Relaxed structures: I4/mcm CuAl2(110) on Fd-3m YNi2(111)

1 cell of CuAl2(110) on 1 of YNi2(111), with [1-11] along [10-1]; the film is strained by +4.8% and +2.7% in the plane and −3.1% along its normal. The learned potential PET-MAD placed the film on the substrate, for up to three pairs of terminations. DFT then relaxed up to 6 Å on each side of the interface, with the rest of the substrate held and the rest of the film rigid, and the same atoms of each slab alone.

The interface (12 Al, 6 Cu, 12 Ni and 6 Y atoms), relaxed in r2SCAN+rVV10:
36
Lattice="5.0211 0 0 -2.5106 4.3484 0 0 0 35.84" pbc="T T F"
Ni 0.004 0.003 6.536
Y 0.005 2.894 6.62
Ni 1.272 0.734 8.364
Ni 3.747 0.733 8.363
Ni 2.511 2.877 8.363
Y 0 2.897 9.817
Ni 2.51 1.449 10.395
Y 2.51 4.345 10.859
Ni 2.511 0 12.409
Ni -1.255 2.174 12.409
Ni 1.255 2.174 12.409
Y 2.505 4.346 13.972
Ni 0 2.899 14.451
Y 2.508 1.447 14.872
Ni -0.006 1.485 16.517
Ni -1.232 3.606 16.519
Ni 1.21 3.6 16.529
Y 2.517 1.457 17.888
Al 2.505 4.347 18.466
Al -0.029 2.888 18.753
Al 1.432 0.821 20.601
Cu 3.937 0.83 20.683
Cu 2.699 2.979 20.692
Al 0.19 2.998 21.671
Al 0.169 0.082 22.877
Al 2.688 1.548 22.906
Al 0.209 3.011 24.277
Cu 3.973 0.836 24.961
Cu 2.718 3.011 24.963
Al 1.464 0.836 25.641
Al -1.021 2.301 26.981
Al 1.428 3.711 26.98
Al 1.462 0.835 28.413
Cu 3.973 0.834 29.042
Cu 2.718 3.009 29.045
Al 0.207 3.01 29.383

The strained slab of I4/mcm CuAl2(110) alone (12 Al and 6 Cu atoms), relaxed in r2SCAN+rVV10:
18
Lattice="5.0211 0 0 -2.5106 4.3484 0 0 0 24" pbc="T T F"
Al -1.051 2.353 6.702
Al 1.391 3.644 6.703
Al 1.428 0.824 8.182
Cu 3.939 0.825 8.749
Cu 2.682 2.998 8.781
Al 0.172 2.998 9.436
Al 0.224 0.14 10.825
Al 2.636 1.507 10.825
Al 0.177 2.997 12.167
Cu 3.941 0.822 12.851
Cu 2.686 2.997 12.853
Al 1.433 0.823 13.531
Al -1.052 2.288 14.871
Al 1.397 3.697 14.87
Al 1.431 0.822 16.303
Cu 3.941 0.82 16.932
Cu 2.686 2.995 16.935
Al 0.176 2.996 17.273

The interface (12 Al, 6 Cu, 12 Ni and 6 Y atoms), relaxed in r2SCAN+rVV10:
36
Lattice="5.0211 0 0 -2.5106 4.3484 0 0 0 38.4" pbc="T T F"
Y 0.013 2.9 7.533
Ni 1.253 0.721 9.049
Ni 3.764 0.725 9.049
Ni 2.513 2.896 9.05
Y 0.002 2.898 10.577
Ni 2.511 1.449 11.072
Y 2.51 4.346 11.582
Ni 2.511 0 13.108
Ni -1.255 2.174 13.108
Ni 1.255 2.174 13.108
Y 0.004 0.004 14.62
Ni 0.007 2.898 15.137
Y 2.513 1.458 15.8
Ni -1.272 3.64 17.121
Ni 1.273 3.64 17.146
Ni 0.005 1.429 17.182
Al -0.017 3.01 19.028
Y 2.481 1.495 19.155
Ni 2.558 4.243 19.169
Al -0.14 1.312 20.99
Cu 1.216 3.482 21.38
Al -1.263 3.611 21.522
Cu 2.623 1.429 22.251
Al 0.385 1.891 23.366
Al 2.614 0.035 24.349
Al 2.807 2.837 24.42
Al 0.132 1.245 25.829
Cu 2.641 1.244 26.515
Cu 1.385 3.418 26.513
Al -1.123 3.419 27.193
Al 3.924 0.535 28.533
Al 1.352 1.945 28.532
Al -1.125 3.417 29.965
Cu 2.641 1.243 30.597
Cu 1.386 3.416 30.594
Al 0.131 1.244 30.935

The interface (12 Al, 6 Cu, 12 Ni and 6 Y atoms), relaxed in r2SCAN+rVV10:
36
Lattice="5.0211 0 0 -2.5106 4.3484 0 0 0 38.4" pbc="T T F"
Y 0.013 2.9 7.397
Ni 1.253 0.721 8.913
Ni 3.764 0.725 8.913
Ni 2.513 2.896 8.914
Y 0.002 2.898 10.441
Ni 2.511 1.449 10.936
Y 2.51 4.346 11.447
Ni 2.511 0 12.972
Ni -1.255 2.174 12.972
Ni 1.255 2.174 12.972
Y 0.002 0.001 14.539
Ni 0.003 2.901 15.013
Y 2.509 1.452 15.47
Ni -0.004 1.487 17.056
Ni -1.229 3.612 17.056
Ni 1.254 3.631 17.067
Y 2.465 1.431 18.499
Ni 0.084 0.063 19.056
Al -0.079 2.858 19.435
Cu 3.604 0.622 20.904
Cu 2.311 2.841 20.9
Al 1.095 0.647 21.345
Al 0.837 3.401 22.838
Al 3.465 2.03 22.907
Al 0.889 0.502 24.134
Cu 3.403 0.515 24.902
Cu 2.134 2.692 24.902
Al -0.368 2.686 25.588
Al 2.082 1.202 26.926
Al 2.197 4.171 26.926
Al -0.371 2.688 28.302
Cu 3.396 0.514 28.976
Cu 2.137 2.688 28.975
Al 0.883 0.512 29.574
Al 3.449 2.002 31.028
Al 0.818 3.375 31.027

The strained slab of I4/mcm CuAl2(110) alone (12 Al and 6 Cu atoms), relaxed in r2SCAN+rVV10:
18
Lattice="5.0211 0 0 -2.5106 4.3484 0 0 0 24" pbc="T T F"
Al -0.347 2.722 6.685
Cu 3.42 0.548 7.06
Cu 2.164 2.723 7.067
Al 0.909 0.548 7.674
Al 3.452 2.018 9.116
Al 0.874 3.425 9.117
Al 0.909 0.549 10.444
Cu 3.419 0.548 11.142
Cu 2.165 2.723 11.148
Al -0.345 2.723 11.83
Al 2.106 1.239 13.168
Al 2.22 4.208 13.168
Al -0.348 2.725 14.544
Cu 3.419 0.551 15.218
Cu 2.161 2.725 15.217
Al 0.907 0.549 15.816
Al 3.472 2.039 17.27
Al 0.842 3.412 17.269
